Relaxed structures from a DFT study of interstitial H in amorphous In-Ga-Zn oxide (In:Ga:Zn = 5:1:3)

They can include metastable forms and reference structures, such as a clean host or a free molecule. Learned potentials proposed many of the starting structures, and made any amorphous part.

A periodic cell (Ga8HIn40O96Zn24, charge +1), relaxed in r2SCAN:
169
Lattice="12.8931 0 0 0 12.8931 0 0 0 12.8931" pbc="T T T"
O 7.664 3.11 0.113
O 4.144 10.046 0.153
O 7.282 10.803 0.172
O 5.871 7.914 0.307
Zn 9.291 1.953 0.368
O 12.045 8.336 0.465
In 1.547 4.759 0.704
In 6.231 1.646 0.946
O 4.244 2.615 0.89
O 9.004 8.415 0.923
O 3.393 5.817 0.951
O 12.496 2.813 1.128
In 3.845 7.87 1.153
O 8.242 0.678 1.428
O 9.624 5.6 1.516
Zn 0.592 7.684 1.457
O 6.246 5.472 1.61
Zn 7.175 8.88 1.63
Zn 0.999 11.735 1.617
O 12.776 5.756 1.658
In 10.836 9.726 1.689
Zn 4.492 11.213 1.687
In 7.992 4.262 1.9
O 5.48 12.838 1.883
Zn 2.864 1.87 2.068
O 9.67 2.886 2.1
In 7.513 11.708 2.113
In 4.482 4.357 2.184
O 1.332 0.675 2.33
In 11.248 4.306 2.264
Ga 9.386 7.186 2.324
O 2.353 3.742 2.394
Ga 12.613 1.601 2.523
O 2.055 8.055 2.532
O 6.016 10.2 2.537
O 12.579 10.661 2.57
O 2.706 11.124 2.552
O 11.259 0.412 2.798
O 6.358 2.935 2.781
O 9.295 10.689 2.786
O 4.681 7.88 3.085
O 7.892 7.83 3.242
O 10.732 8.068 3.221
In 9.268 1.157 3.366
In 6.243 6.563 3.541
In 1.457 9.765 3.735
O 3.776 1.435 3.769
O 12.479 2.973 3.764
Zn 1.213 4.105 3.866
O 7.763 5.09 3.909
O 7.403 0.002 3.979
Zn 5.531 0.452 3.952
O 10.867 5.279 4.128
In 2.692 12.536 4.147
O 4.53 5.327 4.154
In 2.954 6.999 4.234
Zn 9.274 9.299 4.275
In 11.618 11.852 4.338
In 5.166 9.635 4.382
In 12.155 6.819 4.514
O 1.181 5.853 4.611
In 7.015 3.244 4.803
O 0.278 8.562 4.851
O 0.957 11.535 4.902
O 4.575 11.655 4.878
O 9.039 2.6 4.972
O 3.154 9.111 4.953
O 7.323 9.956 5.134
O 9.786 12.854 5.104
O 10.684 10.228 5.325
Zn 10.35 4.009 5.436
Zn 8.407 5.914 5.498
O 1.724 3.273 5.612
O 5.921 7.625 5.612
In 3.615 2.338 5.722
Zn 0.044 2.38 5.683
In 8.054 11.822 5.692
O 12.221 0.596 5.842
O 5.74 1.874 5.786
O 8.812 7.69 6.134
O 2.81 0.435 6.155
O 6.835 4.717 6.371
O 3.114 6.684 6.387
Ga 7.262 8.64 6.421
In 5.036 5.85 6.482
In 12.103 9.252 6.493
Zn 1.989 5.031 6.569
In 10.264 1.231 6.694
O 11.769 7.081 6.66
O 11.458 3.061 6.788
Zn 2.851 8.607 6.823
O 9.501 5.072 6.927
In 0.904 12.545 6.868
O 3.913 3.994 6.955
In 4.225 11.876 7.043
O 6.419 12.134 7.083
O 12.465 11.049 7.622
O 9.037 11.749 7.609
O 8.534 1.972 7.741
O 1.111 8.704 7.698
O 4.203 9.805 7.659
In 6.451 1.298 7.755
In 9.923 7.046 7.826
In 8.012 4.131 8.057
O 7.218 9.307 8.111
Zn 11.866 4.258 8.191
O 0.834 5.128 8.195
O 1.056 1.339 8.257
O 2.266 11.756 8.318
O 4.569 0.602 8.497
In 0.03 7.059 8.493
O 10.851 8.862 8.495
O 5.181 5.755 8.597
Ga 4.604 4 8.674
In 10.629 10.977 8.659
O 10.954 0.755 8.8
O 6.246 3.164 8.948
In 7.362 11.292 8.855
Zn 2.747 0.876 9.047
O 8.083 6.372 9.019
O 11.138 5.793 9.129
In 1.014 10.248 9.138
Ga 12.551 1.481 9.344
Zn 7.04 8.026 9.501
Ga 4.342 9.756 9.462
O 7.203 0.386 9.644
O 3.265 3.301 9.709
In 9.111 1.237 9.801
O 12.492 3.252 9.919
O 8.785 3.499 10.039
H 7.926 6.135 10.009
In 1.508 4.445 10.152
O 2.623 6.302 10.191
O 5.562 11.03 10.197
Zn 4.53 6.385 10.286
O 0.341 8.211 10.284
O 5.184 8.274 10.278
O 12.166 10.778 10.335
Zn 5.288 0.233 10.428
O 2.727 9.907 10.391
O 9.446 11.752 10.355
In 9.917 5.191 10.786
O 3.263 0.713 10.993
O 7.871 9.023 11.005
O 12.846 0.759 11.141
In 6.886 3.57 11.101
Ga 1.56 7.253 11.3
O 5.184 4.797 11.447
In 11.566 8.973 11.372
O 7.889 5.828 11.514
O 10.471 7.183 11.471
In 11.211 12.299 11.521
Zn 1.685 0.035 11.629
O 5.733 1.775 11.638
O 10.286 1.361 11.721
In 3.793 2.731 11.709
O 0.591 5.792 11.881
In 5.966 9.632 11.913
Zn 8.752 10.632 11.873
In 12.187 2.745 11.998
O 1.706 3.311 12.027
Zn 8.661 7.581 12.124
Ga 2.515 10.046 12.209
O 10.982 4.394 12.331
Zn 6.158 6.048 12.648
O 10.613 10.613 12.613
O 1.331 11.373 12.635
O 2.107 8.289 12.707
Zn 11.688 6.238 12.824

A periodic cell (Ga8HIn40O96Zn24, charge +1), relaxed in HSE06:
169
Lattice="12.8931 0 0 0 12.8931 0 0 0 12.8931" pbc="T T T"
O 7.644 3.108 0.121
O 4.16 10.058 0.145
O 7.291 10.787 0.189
O 5.874 7.924 0.31
Zn 9.273 1.946 0.378
O 12.074 8.364 0.5
In 1.573 4.764 0.687
O 4.245 2.623 0.885
O 9.034 8.415 0.924
In 6.223 1.656 0.963
O 3.392 5.831 0.958
O 12.424 2.781 1.1
In 3.857 7.872 1.152
O 8.23 0.682 1.448
O 9.619 5.582 1.545
Zn 0.605 7.647 1.472
O 6.252 5.464 1.61
O 12.786 5.726 1.618
Zn 7.194 8.897 1.626
Zn 1.009 11.724 1.633
In 10.846 9.734 1.709
Zn 4.496 11.216 1.689
In 7.989 4.255 1.918
O 5.481 12.85 1.888
Zn 2.865 1.876 2.087
O 9.658 2.886 2.111
In 7.511 11.716 2.119
In 4.48 4.372 2.164
O 1.318 0.682 2.287
In 11.246 4.295 2.263
Ga 9.391 7.184 2.319
O 2.36 3.751 2.376
Ga 12.601 1.59 2.498
O 2.063 8.07 2.536
O 6.019 10.216 2.547
O 12.576 10.672 2.593
O 2.711 11.125 2.579
O 11.245 0.419 2.837
O 6.352 2.938 2.788
O 9.279 10.676 2.769
O 4.686 7.892 3.078
O 7.884 7.818 3.219
O 10.727 8.06 3.229
In 9.26 1.161 3.382
In 6.237 6.567 3.519
O 12.506 2.964 3.73
In 1.451 9.762 3.748
O 3.754 1.414 3.789
Zn 1.226 4.113 3.859
O 7.736 5.091 3.92
Zn 5.534 0.442 3.961
O 7.413 12.884 3.987
O 4.522 5.346 4.122
O 10.921 5.258 4.121
In 2.963 7.005 4.224
In 2.703 12.517 4.171
Zn 9.279 9.303 4.265
In 5.164 9.636 4.37
In 11.621 11.871 4.361
In 12.163 6.816 4.529
O 1.19 5.871 4.58
In 6.999 3.243 4.803
O 0.26 8.57 4.854
O 3.158 9.105 4.949
O 0.966 11.54 4.908
O 4.575 11.643 4.893
O 9.015 2.611 4.96
O 7.315 9.961 5.143
O 9.778 12.876 5.141
O 10.694 10.243 5.311
Zn 10.318 4.028 5.432
Zn 8.326 5.923 5.529
Zn 0.025 2.392 5.648
O 1.723 3.277 5.608
O 5.931 7.604 5.609
In 3.598 2.323 5.735
In 8.063 11.819 5.7
O 5.727 1.879 5.79
O 12.227 0.599 5.853
O 8.792 7.691 6.144
O 2.815 0.421 6.174
O 6.806 4.696 6.377
O 3.118 6.678 6.368
Ga 7.249 8.645 6.421
In 5.026 5.844 6.476
In 12.086 9.252 6.49
Zn 1.991 5.03 6.577
In 10.274 1.259 6.702
O 11.772 7.064 6.653
O 11.451 3.08 6.774
Zn 2.843 8.601 6.821
O 9.457 5.068 6.919
In 0.895 12.535 6.872
O 3.905 3.979 6.954
In 4.235 11.866 7.043
O 6.425 12.15 7.075
O 12.451 11.043 7.63
O 9.026 11.686 7.618
O 8.526 1.972 7.738
O 1.097 8.696 7.703
O 4.184 9.816 7.672
In 6.444 1.297 7.753
In 9.921 7.026 7.795
In 7.994 4.118 8.056
O 7.173 9.318 8.103
Zn 11.893 4.255 8.198
O 0.836 5.155 8.218
O 1.052 1.301 8.273
O 2.245 11.736 8.312
O 10.855 8.845 8.423
O 4.576 0.572 8.502
In 12.892 7.071 8.499
O 5.173 5.745 8.575
Ga 4.603 3.996 8.668
In 10.618 10.933 8.663
O 10.938 0.799 8.797
In 7.345 11.294 8.838
O 6.237 3.151 8.939
Zn 2.739 0.785 9.05
O 8.08 6.393 9.007
O 11.111 5.787 9.114
In 1.006 10.235 9.131
Ga 12.55 1.479 9.347
Zn 7.051 8.049 9.505
Ga 4.345 9.756 9.47
O 7.219 0.381 9.634
O 3.284 3.336 9.742
In 9.106 1.249 9.793
O 12.522 3.246 9.921
O 8.752 3.513 10.039
H 7.938 6.158 9.987
In 1.528 4.458 10.164
O 2.644 6.303 10.195
O 5.572 11.025 10.202
Zn 4.551 6.382 10.273
O 0.345 8.206 10.288
O 5.191 8.284 10.286
O 12.166 10.759 10.337
Zn 5.298 0.228 10.427
O 2.724 9.913 10.386
O 9.467 11.74 10.351
In 9.898 5.216 10.776
O 3.235 0.702 10.998
O 7.88 9.042 11.008
O 12.817 0.756 11.144
In 6.871 3.55 11.106
Ga 1.588 7.264 11.287
O 5.241 4.829 11.441
In 11.623 8.992 11.436
O 7.937 5.871 11.513
O 10.527 7.209 11.465
In 11.195 12.298 11.5
O 5.719 1.77 11.642
Zn 1.654 0.041 11.658
O 10.26 1.356 11.711
In 3.776 2.692 11.709
O 0.629 5.799 11.87
In 5.98 9.631 11.917
Zn 8.767 10.633 11.888
In 12.154 2.747 11.98
O 1.714 3.317 12.034
Zn 8.715 7.613 12.11
Ga 2.535 10.048 12.204
O 10.983 4.408 12.281
O 10.635 10.633 12.627
Zn 6.216 6.06 12.652
O 2.138 8.29 12.696
O 1.355 11.365 12.65
Zn 11.723 6.221 12.788

A periodic cell (Ga8HIn40O96Zn24, charge +1), relaxed in r2SCAN:
169
Lattice="12.8931 0 0 0 12.8931 0 0 0 12.8931" pbc="T T T"
O 4.129 10.025 0.151
O 7.266 10.829 0.188
O 5.835 7.919 0.366
Zn 9.341 1.786 0.47
O 11.997 8.347 0.484
In 1.467 4.755 0.655
O 3.314 5.853 0.919
O 4.258 2.618 0.973
O 12.388 2.879 1.006
O 8.993 8.442 0.97
In 6.144 1.549 1.064
In 3.791 7.901 1.157
O 8.136 0.676 1.422
Zn 0.55 7.673 1.443
O 6.197 5.377 1.629
O 9.603 5.585 1.56
O 12.702 5.761 1.585
Zn 0.99 11.741 1.565
Zn 7.14 8.84 1.672
In 10.812 9.745 1.714
Zn 4.463 11.149 1.711
In 7.996 4.239 1.983
O 5.437 12.761 1.993
Zn 2.807 1.868 2.067
O 9.679 2.844 2.14
O 1.257 0.711 2.185
In 4.354 4.423 2.156
In 7.492 11.657 2.158
O 2.277 3.744 2.345
In 11.232 4.321 2.302
Ga 9.373 7.189 2.341
Ga 12.548 1.625 2.401
O 2.011 8.072 2.521
O 5.99 10.157 2.575
O 12.567 10.697 2.553
O 2.676 11.152 2.553
O 11.209 0.432 2.784
O 6.543 2.821 2.765
O 9.269 10.673 2.843
O 4.633 7.851 3.098
O 7.845 7.768 3.237
O 10.71 8.073 3.246
In 9.23 1.15 3.43
In 6.19 6.528 3.544
O 12.478 2.968 3.686
In 1.432 9.792 3.717
O 3.753 1.433 3.753
Zn 1.193 4.128 3.848
O 7.713 5.065 3.938
O 7.423 12.857 4.011
Zn 5.53 0.394 4.055
O 4.48 5.284 4.137
O 10.869 5.291 4.134
In 2.913 7.027 4.239
In 2.708 12.524 4.176
In 11.632 11.888 4.347
Zn 9.294 9.262 4.351
In 5.162 9.616 4.435
In 12.144 6.852 4.51
O 1.158 5.871 4.582
In 7.022 3.224 4.846
O 0.278 8.589 4.843
O 0.952 11.564 4.893
O 4.563 11.645 4.925
O 9.049 2.602 5.004
O 3.136 9.127 4.952
O 7.279 9.947 5.194
O 9.795 12.861 5.164
O 10.706 10.261 5.329
Zn 10.37 4.01 5.434
Zn 8.404 5.937 5.472
Zn 0.045 2.381 5.62
O 1.715 3.294 5.582
O 5.921 7.598 5.616
In 3.609 2.354 5.688
In 8.077 11.791 5.74
O 5.736 1.838 5.771
O 12.246 0.612 5.86
O 8.831 7.746 6.018
O 2.818 0.469 6.164
O 6.81 4.715 6.386
O 3.105 6.685 6.38
In 5.024 5.861 6.502
Ga 7.249 8.611 6.47
In 12.123 9.283 6.501
Zn 1.985 5.033 6.566
O 11.789 7.091 6.617
In 10.292 1.271 6.719
O 11.501 3.078 6.779
O 9.506 5.064 6.844
Zn 2.858 8.626 6.83
O 3.913 3.991 6.941
In 0.935 12.558 6.896
In 4.188 11.856 7.109
O 6.399 12.1 7.115
O 12.472 11.082 7.647
O 8.527 1.94 7.749
In 9.94 7.073 7.728
O 1.113 8.684 7.685
O 4.286 9.729 7.651
O 8.993 11.669 7.669
In 6.461 1.263 7.773
In 8.023 4.193 8.057
Zn 11.894 4.265 8.195
O 0.877 5.121 8.204
O 7.231 9.158 8.197
O 2.298 11.614 8.195
O 1.124 1.287 8.35
O 10.885 8.885 8.415
O 4.573 0.611 8.529
In 0.027 7.056 8.479
Ga 4.628 3.983 8.646
O 5.197 5.736 8.619
In 10.64 10.975 8.681
O 10.971 0.788 8.815
O 6.248 3.142 8.947
In 7.31 11.188 8.875
O 8.346 6.325 8.964
Zn 2.872 1.243 9.109
O 11.208 5.839 9.066
In 1.036 10.221 9.131
Ga 12.584 1.464 9.383
Ga 4.402 9.652 9.455
Zn 7.218 7.79 9.611
O 7.174 0.329 9.683
O 3.289 3.248 9.669
In 9.085 1.2 9.8
O 12.516 3.251 9.921
O 8.778 3.509 9.993
In 1.524 4.431 10.164
O 5.549 10.989 10.211
O 2.639 6.274 10.255
Zn 4.541 6.379 10.307
O 0.339 8.216 10.279
O 5.262 8.21 10.315
O 12.195 10.773 10.348
O 2.766 9.844 10.359
O 9.504 11.808 10.389
Zn 5.314 0.242 10.474
In 9.67 5.479 10.527
O 7.893 9.078 11.02
O 3.399 0.799 11.076
In 6.934 3.675 11.058
O 12.861 0.801 11.185
Ga 1.527 7.238 11.305
O 10.424 7.284 11.442
In 11.587 9.006 11.404
O 5.155 4.746 11.48
In 11.279 12.302 11.537
Zn 1.751 0.174 11.647
O 7.77 5.922 11.632
O 10.264 1.343 11.743
O 5.921 1.885 11.808
In 3.912 2.844 11.765
O 0.506 5.772 11.833
In 11.883 2.849 11.906
In 5.983 9.61 11.924
Zn 8.755 10.69 11.893
O 1.86 3.37 12.015
O 10.666 4.506 12.125
Zn 8.626 7.629 12.177
Ga 2.518 10.056 12.163
H 8.995 3.955 12.591
O 10.617 10.661 12.649
O 1.397 11.44 12.58
Zn 6.132 6.065 12.704
Zn 11.574 6.208 12.739
O 2.053 8.312 12.697
O 8.189 3.412 12.825

A periodic cell (Ga8HIn40O96Zn24, charge +1), relaxed in HSE06:
169
Lattice="12.8931 0 0 0 12.8931 0 0 0 12.8931" pbc="T T T"
O 4.137 10.025 0.151
O 7.269 10.805 0.207
O 5.833 7.917 0.373
Zn 9.317 1.792 0.473
O 12.019 8.386 0.505
In 1.472 4.764 0.633
O 3.296 5.881 0.916
O 4.28 2.636 0.992
O 12.322 2.876 0.964
O 9.017 8.441 0.979
In 6.145 1.553 1.091
In 3.795 7.914 1.158
O 8.129 0.664 1.422
Zn 0.562 7.653 1.439
O 12.699 5.749 1.539
O 6.192 5.347 1.634
O 9.59 5.57 1.595
Zn 0.995 11.741 1.575
Zn 7.15 8.851 1.673
In 10.817 9.753 1.725
Zn 4.464 11.154 1.715
In 7.998 4.228 2.014
O 5.44 12.768 2.008
O 1.229 0.74 2.055
Zn 2.801 1.874 2.078
O 9.676 2.838 2.149
In 4.32 4.459 2.129
In 7.493 11.658 2.165
O 2.269 3.756 2.319
In 11.231 4.316 2.29
Ga 9.371 7.189 2.344
Ga 12.531 1.624 2.352
O 2.016 8.097 2.52
O 5.991 10.168 2.587
O 12.563 10.708 2.569
O 2.678 11.165 2.579
O 11.203 0.444 2.816
O 6.603 2.782 2.789
O 9.257 10.654 2.834
O 4.635 7.861 3.095
O 7.827 7.746 3.215
O 10.704 8.066 3.257
In 9.224 1.153 3.443
In 6.176 6.522 3.522
O 12.506 2.958 3.642
In 1.422 9.798 3.721
O 3.719 1.41 3.767
Zn 1.201 4.139 3.838
O 7.682 5.062 3.956
O 7.441 12.842 4.017
Zn 5.542 0.389 4.071
O 4.46 5.302 4.099
O 10.935 5.27 4.122
In 2.919 7.041 4.23
In 2.74 12.492 4.221
Zn 9.319 9.266 4.353
In 5.165 9.617 4.431
In 11.64 11.911 4.366
O 1.168 5.893 4.546
In 12.153 6.854 4.518
O 0.268 8.6 4.842
In 7.022 3.216 4.859
O 3.141 9.129 4.948
O 0.96 11.577 4.893
O 9.04 2.607 5.002
O 4.574 11.636 4.953
O 7.263 9.956 5.21
O 9.792 12.878 5.197
O 10.728 10.279 5.321
Zn 10.346 4.036 5.427
Zn 8.316 5.952 5.509
Zn 0.023 2.394 5.575
O 1.712 3.301 5.575
O 5.938 7.57 5.618
In 3.592 2.344 5.689
O 5.726 1.84 5.772
In 8.083 11.791 5.752
O 12.256 0.617 5.873
O 8.819 7.753 6.023
O 2.825 0.467 6.187
O 6.785 4.693 6.401
O 3.112 6.682 6.362
In 5.016 5.86 6.502
Ga 7.241 8.618 6.472
In 12.12 9.283 6.498
Zn 1.991 5.032 6.571
O 11.791 7.084 6.608
In 10.301 1.3 6.722
O 11.497 3.097 6.761
O 9.465 5.065 6.832
Zn 2.854 8.628 6.83
O 3.912 3.98 6.93
In 0.929 12.553 6.905
In 4.183 11.846 7.129
O 6.399 12.112 7.114
O 8.519 1.929 7.749
In 9.94 7.055 7.701
O 1.099 8.67 7.687
O 4.285 9.728 7.668
O 12.457 11.076 7.655
O 8.978 11.609 7.679
In 6.452 1.257 7.777
In 8.015 4.182 8.059
O 2.283 11.561 8.146
Zn 11.923 4.255 8.203
O 0.884 5.139 8.222
O 7.202 9.161 8.196
O 1.132 1.237 8.39
O 10.885 8.865 8.372
O 4.575 0.587 8.546
In -0.001 7.06 8.482
Ga 4.631 3.974 8.632
O 5.189 5.724 8.605
In 10.627 10.931 8.681
O 10.963 0.836 8.809
O 6.242 3.127 8.939
O 8.352 6.335 8.949
In 7.283 11.183 8.859
O 11.192 5.83 9.047
Zn 2.888 1.262 9.136
In 1.029 10.208 9.12
Ga 12.587 1.455 9.399
Ga 4.403 9.645 9.468
Zn 7.232 7.804 9.616
O 7.181 0.317 9.678
O 3.301 3.253 9.67
In 9.082 1.18 9.784
O 12.541 3.242 9.936
O 8.753 3.52 9.986
In 1.544 4.437 10.172
O 5.555 10.977 10.221
O 2.659 6.264 10.266
Zn 4.558 6.367 10.301
O 0.342 8.207 10.277
O 5.262 8.21 10.33
O 12.194 10.751 10.347
O 2.761 9.853 10.353
O 9.527 11.804 10.378
Zn 5.314 0.233 10.485
In 9.65 5.508 10.511
O 7.898 9.092 11.024
O 3.389 0.816 11.1
In 6.935 3.641 11.06
O 12.836 0.79 11.194
Ga 1.546 7.242 11.291
O 10.46 7.304 11.431
In 11.627 9.016 11.443
O 5.191 4.734 11.482
In 11.272 12.295 11.518
O 7.79 5.969 11.621
Zn 1.737 0.191 11.691
O 10.233 1.339 11.731
O 5.925 1.876 11.83
In 3.933 2.846 11.778
O 0.525 5.775 11.813
In 11.809 2.853 11.878
In 5.993 9.598 11.931
Zn 8.763 10.693 11.903
O 1.911 3.401 12.014
O 10.64 4.527 12.087
Zn 8.666 7.656 12.174
Ga 2.53 10.055 12.158
H 8.98 3.982 12.596
O 1.419 11.433 12.588
Zn 6.179 6.062 12.717
Zn 11.596 6.194 12.695
O 2.07 8.311 12.682
O 10.628 10.678 12.656
O 8.184 3.437 12.832

A periodic cell (Ga8HIn40O96Zn24, charge -1), relaxed in r2SCAN:
169
Lattice="12.8931 0 0 0 12.8931 0 0 0 12.8931" pbc="T T T"
O 7.626 3.08 0.11
O 4.188 10.052 0.125
O 7.308 10.855 0.185
O 5.899 7.963 0.348
Zn 9.256 1.898 0.357
O 12.699 0.403 0.487
O 12.046 8.369 0.476
In 1.578 4.846 0.635
O 4.285 2.588 0.925
O 3.425 5.866 0.892
In 6.223 1.593 0.983
O 9.033 8.491 0.958
In 3.872 7.911 1.138
Zn 0.615 7.694 1.399
O 8.247 0.64 1.464
O 9.539 5.544 1.493
O 12.725 5.772 1.469
Zn 0.935 11.743 1.493
O 6.245 5.431 1.612
Zn 7.157 8.862 1.67
In 10.824 9.765 1.747
Zn 4.463 11.204 1.686
O 5.489 12.797 1.93
In 7.944 4.169 1.958
Zn 2.87 1.904 2.129
O 9.689 2.859 2.057
In 4.45 4.386 2.13
Ga 12.597 1.255 2.17
In 11.234 4.34 2.19
In 7.506 11.671 2.169
O 2.38 3.797 2.329
Ga 9.374 7.177 2.259
O 1.454 0.64 2.548
O 2.058 8.032 2.504
O 5.992 10.185 2.548
O 2.689 11.097 2.53
O 12.588 10.659 2.59
O 6.448 2.836 2.837
O 12.634 2.955 2.835
O 11.187 0.378 2.942
O 9.238 10.617 2.881
O 4.683 7.856 3.085
O 7.878 7.763 3.202
O 10.73 7.988 3.208
In 9.254 1.116 3.408
In 6.229 6.519 3.548
In 1.448 9.767 3.687
O 3.849 1.451 3.792
Zn 1.11 3.974 3.775
O 7.762 5.04 3.933
Zn 5.545 0.41 4.007
O 7.42 12.841 4.045
O 11.05 5.164 4.087
O 4.516 5.287 4.128
In 2.659 12.549 4.122
In 2.943 6.965 4.191
Zn 9.283 9.19 4.347
In 5.137 9.643 4.391
In 11.638 11.866 4.43
O 1.181 5.768 4.516
In 12.193 6.816 4.481
O 0.337 8.537 4.848
In 7.042 3.184 4.863
O 3.149 9.084 4.92
O 0.954 11.485 4.947
O 4.54 11.658 4.897
O 9.104 2.583 4.984
O 7.198 9.919 5.21
O 9.761 12.81 5.243
O 10.722 10.189 5.294
Zn 10.392 4.041 5.435
O 1.72 3.271 5.506
Zn 8.318 5.918 5.528
O 5.937 7.494 5.603
In 3.643 2.323 5.707
O 12.262 0.666 5.834
O 5.77 1.821 5.849
In 8.052 11.743 5.788
O 8.802 7.755 5.985
O 2.799 0.435 6.144
Zn 0.299 2.324 6.252
O 3.084 6.667 6.345
O 6.806 4.679 6.382
Zn 1.906 5.059 6.493
In 4.991 5.803 6.493
Ga 7.19 8.57 6.47
In 12.146 9.273 6.486
O 11.789 7.064 6.581
In 10.272 1.348 6.652
O 11.522 3.14 6.813
O 9.493 5.048 6.833
Zn 2.804 8.593 6.778
O 3.864 3.968 6.942
In 0.909 12.513 6.863
In 4.204 11.872 7.08
O 6.399 12.039 7.163
O 4.147 9.78 7.633
O 12.48 11.075 7.637
In 9.938 7.105 7.678
O 1.106 8.731 7.696
O 8.969 11.415 7.719
In 6.473 1.199 7.828
O 8.517 1.967 7.782
O 1.031 1.492 8.091
In 7.981 4.186 8.085
O 0.832 5.183 8.168
O 7.011 9.052 8.194
Zn 11.822 4.339 8.26
O 10.947 8.887 8.376
O 2.242 11.828 8.372
O 4.525 0.586 8.536
In 12.86 7.119 8.505
O 10.939 0.809 8.649
O 5.202 5.667 8.599
Ga 4.572 3.923 8.655
O 8.302 6.36 8.835
In 10.699 11.025 8.758
O 6.196 3.074 8.931
In 7.319 11.041 8.954
Zn 2.668 0.882 9.122
O 11.141 5.914 9.096
Ga 12.512 1.577 9.241
In 1.045 10.27 9.174
Ga 4.41 9.581 9.415
O 7.22 0.237 9.678
O 3.237 3.239 9.694
Zn 7.157 7.716 9.668
In 9.144 1.125 9.807
O 12.468 3.326 9.924
O 8.673 3.647 10.058
In 1.503 4.441 10.129
O 2.704 6.261 10.18
O 5.469 10.97 10.191
Zn 4.613 6.287 10.331
O 5.254 8.18 10.342
O 0.372 8.264 10.286
O 2.779 9.721 10.319
Zn 5.226 0.138 10.42
O 12.234 10.851 10.375
In 9.509 5.643 10.497
O 9.671 11.934 10.463
O 12.874 0.769 10.828
O 7.903 9.399 10.813
O 3.128 0.694 11.065
In 6.828 3.385 11.059
Ga 1.645 7.291 11.211
O 10.466 7.46 11.342
In 11.665 9.15 11.443
O 5.263 4.732 11.483
O 7.74 6.431 11.482
O 10.236 1.458 11.677
O 5.697 1.645 11.655
In 3.779 2.66 11.726
O 0.595 5.84 11.753
In 11.42 12.444 11.785
Zn 1.49 0.212 11.898
In 6.015 9.655 11.905
Zn 8.797 10.915 11.898
O 1.814 3.386 12.043
Zn 8.729 8.014 12.049
In 12.088 2.79 12.085
O 10.603 4.769 12.108
Ga 2.592 10.027 12.122
O 1.391 11.277 12.544
Zn 11.747 6.399 12.559
Zn 6.237 6.078 12.662
O 2.144 8.273 12.678
O 10.632 10.693 12.701
H 9.97 4.887 12.853
